Relaxed surfaces of Ba5Ru2O10 (P63/mmc)

Miller indices refer to the conventional cell with roughly a = 6.0 Å, c = 18.0 Å. A slab's termination, or an adsorbate's site, needn't be the most stable one. Unless it was free, the lattice is the bulk crystal's, which may come from another functional.

A (10-11) slab with NH3 added as an adsorbate (40 Ba, 3 H, 1 N, 80 O and 16 Ru atoms), relaxed in r2SCAN with the first 41 atoms held:
140
Lattice="11.9354 0 0 2.9883 18.6235 0 0 0 25.7349" pbc="T T F"
O 7.441 1.435 7.298
O 10.426 1.366 7.293
Ba 8.969 3.637 7.332
O 11.989 3.694 7.318
O 5.896 3.827 7.279
Ba 14.248 17.665 7.349
O 1.326 1.142 7.371
O 4.604 1.247 7.381
Ba 2.951 3.544 7.366
O 3.053 10.492 7.367
O 8.875 10.487 7.365
Ba 9.559 17.757 7.4
O 11.943 8.429 7.517
Ba 11.934 10.766 7.473
Ba 5.975 11.002 7.693
Ba 2.611 7.866 7.974
Ba 9.313 7.884 7.983
Ru 11.9 1.992 8.294
Ru 5.976 2.117 8.287
O 11.899 17.192 8.389
O 10.504 5.746 8.636
O 4.54 5.968 8.598
O 7.348 5.989 8.567
O 1.472 5.706 8.656
Ba 11.911 14.707 8.696
Ba 5.964 14.975 8.745
O 2.925 15.228 8.721
O 8.985 15.208 8.703
O 10.301 12.592 8.847
O 4.363 12.63 8.859
O 7.565 12.615 8.856
O 13.575 12.605 8.852
Ru 5.956 4.786 9.032
Ru 11.935 4.619 9.102
Ru 2.975 11.091 9.141
Ru 8.958 11.095 9.141
O 4.64 3.173 9.439
O 7.31 3.236 9.403
O 1.301 3.015 9.502
O 10.581 3.088 9.478
O 5.85 16.975 9.935
O 11.743 0.443 9.507
O 6.1 0.612 9.55
O 1.613 9.919 9.647
O 4.405 9.873 9.58
O 7.531 9.861 9.577
O 10.307 9.903 9.646
Ba 2.993 0.817 9.816
Ba 8.96 0.873 9.825
Ru 2.982 13.731 9.924
Ru 8.935 13.704 9.891
Ba 5.95 7.897 10.027
Ba 11.937 7.809 10.125
Ba 3.181 16.968 10.817
Ba 8.838 16.954 10.846
O 11.941 5.026 10.948
O 5.961 5.304 10.901
O 7.529 14.42 10.933
O 10.355 14.462 10.925
Ba 2.924 4.908 10.996
Ba 9.019 4.889 11.009
O 2.986 12.004 11.009
O 8.937 11.999 11.005
O 4.347 14.46 11.024
O 13.535 14.53 10.991
Ba 11.932 11.896 11.292
Ba 5.958 11.91 11.387
O 2.27 7.196 11.499
O 9.653 7.137 11.678
Ba 5.97 2.425 11.873
Ba 11.943 2.459 11.965
O 8.971 2.268 12.282
O 3.024 2.387 12.342
Ba 2.926 9.426 12.259
Ba 9.001 9.424 12.266
O 11.898 9.392 12.296
O 13.331 18.342 12.34
O 10.584 18.451 12.26
O 7.385 18.608 12.32
O 5.962 8.944 12.364
O 4.577 18.543 12.39
Ba 11.782 15.95 12.467
Ba 6.112 16.012 12.457
Ba 11.971 6.574 13.094
Ba 5.992 6.402 13.265
O 8.83 16.012 13.271
Ru 8.959 0.538 13.376
Ru 3.014 0.666 13.425
Ba 2.991 13.427 13.47
Ba 8.906 13.539 13.477
O 10.344 4.363 13.627
O 7.552 4.401 13.695
O 1.66 4.48 13.689
O 5.847 13.688 13.701
O 4.45 4.473 13.808
O 4.636 11.034 13.818
O 7.287 11.089 13.793
O 13.297 11.299 13.825
O 10.61 11.389 13.818
O 12.138 13.948 13.888
Ru 8.968 3.179 14.144
Ru 11.921 9.792 14.145
Ru 3.007 3.278 14.222
Ru 5.974 9.481 14.229
O 7.585 1.659 14.425
O 10.295 1.669 14.445
O 4.382 1.734 14.512
O 1.661 1.774 14.499
O 1.417 8.615 14.497
Ba 8.945 18.054 14.512
O 7.396 8.302 14.649
O 10.46 8.674 14.562
O 11.93 17.671 14.595
O 5.998 17.763 14.598
Ba 3.045 18.245 14.551
O 4.568 8.289 14.679
Ru 5.959 12.164 14.95
O 3.095 15.743 15.006
Ru 11.965 12.372 15.054
Ba 9.4 6.418 15.262
Ba 2.552 6.492 15.467
Ba 6.02 3.321 15.617
Ba 11.934 3.58 15.75
O 11.878 5.988 15.801
O 8.932 3.786 15.917
Ba 2.95 10.619 15.935
Ba 8.993 10.776 15.88
O 4.5 12.847 15.928
O 7.335 13.027 15.859
Ba 5.388 15.163 15.901
O 3.004 3.864 15.997
O 6.025 10.453 15.958
O 11.886 10.614 15.988
O 10.6 13.185 15.985
Ba 12.718 15.32 16.008
O 13.44 12.947 16.067
H 12.383 7.414 16.952
H 12.509 9.034 17.072
N 12.927 8.167 17.426
H 12.71 8.112 18.416

A (10-11) slab with NH3 added as an adsorbate (40 Ba, 3 H, 1 N, 80 O and 16 Ru atoms), relaxed in r2SCAN with the first 41 atoms held:
140
Lattice="11.9354 0 0 2.9883 18.6235 0 0 0 25.7349" pbc="T T F"
O 7.441 1.435 7.298
O 10.426 1.366 7.293
Ba 8.969 3.637 7.332
O 11.989 3.694 7.318
O 5.896 3.827 7.279
Ba 14.248 17.665 7.349
O 1.326 1.142 7.371
O 4.604 1.247 7.381
Ba 2.951 3.544 7.366
O 3.053 10.492 7.367
O 8.875 10.487 7.365
Ba 9.559 17.757 7.4
O 11.943 8.429 7.517
Ba 11.934 10.766 7.473
Ba 5.975 11.002 7.693
Ba 2.611 7.866 7.974
Ba 9.313 7.884 7.983
Ru 11.9 1.992 8.294
Ru 5.976 2.117 8.287
O 11.899 17.192 8.389
O 10.504 5.746 8.636
O 4.54 5.968 8.598
O 7.348 5.989 8.567
O 1.472 5.706 8.656
Ba 11.911 14.707 8.696
Ba 5.964 14.975 8.745
O 2.925 15.228 8.721
O 8.985 15.208 8.703
O 10.301 12.592 8.847
O 4.363 12.63 8.859
O 7.565 12.615 8.856
O 13.575 12.605 8.852
Ru 5.956 4.786 9.032
Ru 11.935 4.619 9.102
Ru 2.975 11.091 9.141
Ru 8.958 11.095 9.141
O 4.64 3.173 9.439
O 7.31 3.236 9.403
O 1.301 3.015 9.502
O 10.581 3.088 9.478
O 5.85 16.975 9.935
O 11.745 0.448 9.507
O 6.1 0.61 9.549
O 4.407 9.865 9.584
O 7.511 9.921 9.585
O 10.364 9.966 9.631
O 1.657 9.856 9.67
Ba 2.994 0.807 9.825
Ba 8.955 0.874 9.821
Ru 2.979 13.731 9.924
Ru 8.942 13.702 9.888
Ba 6.099 7.889 10.039
Ba 11.809 7.829 10.083
Ba 8.846 16.945 10.844
Ba 3.158 16.965 10.815
Ba 8.958 4.963 10.928
O 11.944 5.11 10.946
O 5.965 5.288 10.901
O 9.259 7.399 10.873
O 7.538 14.42 10.938
O 10.371 14.454 10.91
O 2.981 12.002 11.007
O 8.94 11.995 11.006
O 4.343 14.458 11.024
O 13.535 14.526 10.991
Ba 2.946 4.82 11.081
Ba 11.943 11.862 11.282
Ba 5.943 11.911 11.375
Ba 5.997 2.404 11.883
Ba 11.894 2.46 11.967
Ba 8.957 9.447 12.213
O 2.989 2.274 12.331
O 8.925 2.311 12.263
O 12.009 9.258 12.285
Ba 2.973 9.37 12.315
O 13.323 18.401 12.315
O 7.381 18.526 12.342
O 10.578 18.481 12.252
O 2.773 6.88 12.442
O 5.937 8.965 12.376
Ba 6.107 15.979 12.438
O 4.566 18.43 12.43
Ba 11.755 15.956 12.482
Ba 5.827 6.406 13.23
Ba 11.981 6.507 13.181
O 8.991 15.992 13.263
Ru 3.003 0.566 13.448
Ru 8.949 0.587 13.36
Ba 2.974 13.418 13.456
Ba 8.919 13.515 13.475
O 10.224 4.492 13.576
O 1.551 4.277 13.654
O 7.448 4.404 13.675
O 10.615 11.328 13.742
O 5.812 13.693 13.7
O 4.394 4.357 13.768
O 4.614 11.029 13.832
O 7.276 11.111 13.773
O 13.295 11.249 13.825
O 12.132 13.901 13.854
Ru 8.913 3.254 14.114
Ru 11.921 9.737 14.129
Ru 2.963 3.147 14.214
Ru 5.987 9.498 14.24
O 7.575 1.681 14.415
O 10.283 1.752 14.397
O 10.451 8.579 14.41
O 1.646 1.645 14.54
O 4.369 1.651 14.528
Ba 8.975 18.028 14.517
O 7.413 8.317 14.619
O 1.397 8.618 14.642
O 6.02 17.665 14.617
O 11.953 17.717 14.586
Ba 2.967 18.226 14.552
O 4.599 8.332 14.767
Ru 5.952 12.18 14.951
Ru 11.928 12.327 15.011
O 3.033 15.721 15.017
Ba 2.689 6.417 15.093
Ba 9.356 6.482 15.501
Ba 5.976 3.298 15.608
O 11.881 5.95 15.727
Ba 11.923 3.567 15.756
O 7.318 13.051 15.849
O 8.881 3.835 15.898
Ba 2.951 10.651 15.932
Ba 8.962 10.691 15.862
O 4.485 12.847 15.934
O 10.546 13.142 15.912
Ba 5.348 15.18 15.903
O 2.97 3.791 15.96
O 6.065 10.476 15.966
O 11.797 10.579 15.952
Ba 12.675 15.274 15.995
O 13.381 12.903 16.065
H 11.489 7.385 16.925
H 11.318 9.002 17.056
N 10.933 8.12 17.409
H 11.157 8.069 18.396

A (10-11) slab (40 Ba, 80 O and 16 Ru atoms), relaxed in r2SCAN with the first 41 atoms held:
136
Lattice="11.9354 0 0 2.9883 18.6235 0 0 0 25.7349" pbc="T T F"
O 7.441 1.435 7.298
O 10.426 1.366 7.293
Ba 8.969 3.637 7.332
O 11.989 3.694 7.318
O 5.896 3.827 7.279
Ba 14.248 17.665 7.349
O 1.326 1.142 7.371
O 4.604 1.247 7.381
Ba 2.951 3.544 7.366
O 3.053 10.492 7.367
O 8.875 10.487 7.365
Ba 9.559 17.757 7.4
O 11.943 8.429 7.517
Ba 11.934 10.766 7.473
Ba 5.975 11.002 7.693
Ba 2.611 7.866 7.974
Ba 9.313 7.884 7.983
Ru 11.9 1.992 8.294
Ru 5.976 2.117 8.287
O 11.899 17.192 8.389
O 10.504 5.746 8.636
O 4.54 5.968 8.598
O 7.348 5.989 8.567
O 1.472 5.706 8.656
Ba 11.911 14.707 8.696
Ba 5.964 14.975 8.745
O 2.925 15.228 8.721
O 8.985 15.208 8.703
O 10.301 12.592 8.847
O 4.363 12.63 8.859
O 7.565 12.615 8.856
O 13.575 12.605 8.852
Ru 5.956 4.786 9.032
Ru 11.935 4.619 9.102
Ru 2.975 11.091 9.141
Ru 8.958 11.095 9.141
O 4.64 3.173 9.439
O 7.31 3.236 9.403
O 1.301 3.015 9.502
O 10.581 3.088 9.478
O 5.85 16.975 9.935
O 11.745 0.448 9.506
O 6.101 0.611 9.548
O 4.407 9.864 9.583
O 7.509 9.925 9.586
O 10.364 9.965 9.632
O 1.655 9.857 9.674
Ba 2.996 0.808 9.824
Ba 8.955 0.874 9.819
Ru 2.979 13.731 9.924
Ru 8.942 13.701 9.886
Ba 6.105 7.891 10.046
Ba 11.808 7.834 10.087
Ba 8.846 16.946 10.84
Ba 3.162 16.965 10.813
Ba 8.958 4.963 10.927
O 11.942 5.111 10.945
O 5.964 5.288 10.901
O 9.249 7.403 10.879
O 7.539 14.42 10.937
O 10.369 14.452 10.91
O 2.981 12.001 11.007
O 8.94 11.995 11.006
O 4.344 14.459 11.021
O 13.536 14.528 10.988
Ba 2.949 4.826 11.08
Ba 11.942 11.856 11.29
Ba 5.939 11.904 11.376
Ba 5.995 2.406 11.882
Ba 11.897 2.46 11.963
Ba 8.963 9.446 12.233
O 10.581 18.48 12.249
O 2.998 2.28 12.325
O 8.928 2.307 12.259
O 11.971 9.248 12.313
Ba 2.965 9.373 12.327
O 13.326 18.398 12.31
O 7.386 18.531 12.334
O 2.725 6.887 12.438
O 5.931 8.964 12.38
Ba 6.107 15.982 12.436
O 4.572 18.437 12.423
Ba 11.762 15.961 12.468
Ba 5.846 6.409 13.242
Ba 11.999 6.513 13.168
O 8.981 16 13.255
Ru 3.01 0.571 13.441
Ru 8.953 0.583 13.357
Ba 8.917 13.531 13.449
Ba 2.973 13.425 13.457
O 1.556 4.275 13.647
O 10.213 4.494 13.563
O 7.45 4.394 13.674
O 10.61 11.345 13.748
O 5.806 13.694 13.695
O 4.396 4.37 13.767
O 4.61 11.03 13.841
O 7.272 11.116 13.77
O 13.289 11.256 13.824
O 12.14 13.92 13.842
Ru 8.916 3.244 14.109
Ru 2.971 3.152 14.208
Ru 5.989 9.496 14.247
Ru 11.911 9.742 14.162
O 7.58 1.675 14.415
O 10.292 1.749 14.39
O 1.657 1.647 14.535
O 4.379 1.656 14.519
O 10.442 8.601 14.49
Ba 8.977 18.031 14.515
Ba 2.977 18.227 14.547
O 7.411 8.316 14.619
O 6.027 17.671 14.611
O 11.959 17.713 14.582
O 1.398 8.631 14.654
O 4.599 8.326 14.769
Ru 5.947 12.182 14.948
Ru 11.932 12.347 15.006
O 3.046 15.728 15.014
Ba 2.676 6.421 15.106
Ba 9.436 6.42 15.478
Ba 5.98 3.299 15.606
O 11.85 5.905 15.689
Ba 11.943 3.537 15.758
O 7.321 13.06 15.839
O 8.888 3.824 15.896
Ba 2.931 10.663 15.939
Ba 8.971 10.792 15.853
O 4.488 12.851 15.938
O 10.55 13.174 15.906
Ba 5.356 15.185 15.9
O 2.973 3.793 15.957
O 6.071 10.481 15.968
O 11.799 10.617 15.955
Ba 12.675 15.293 15.985
O 13.389 12.927 16.053
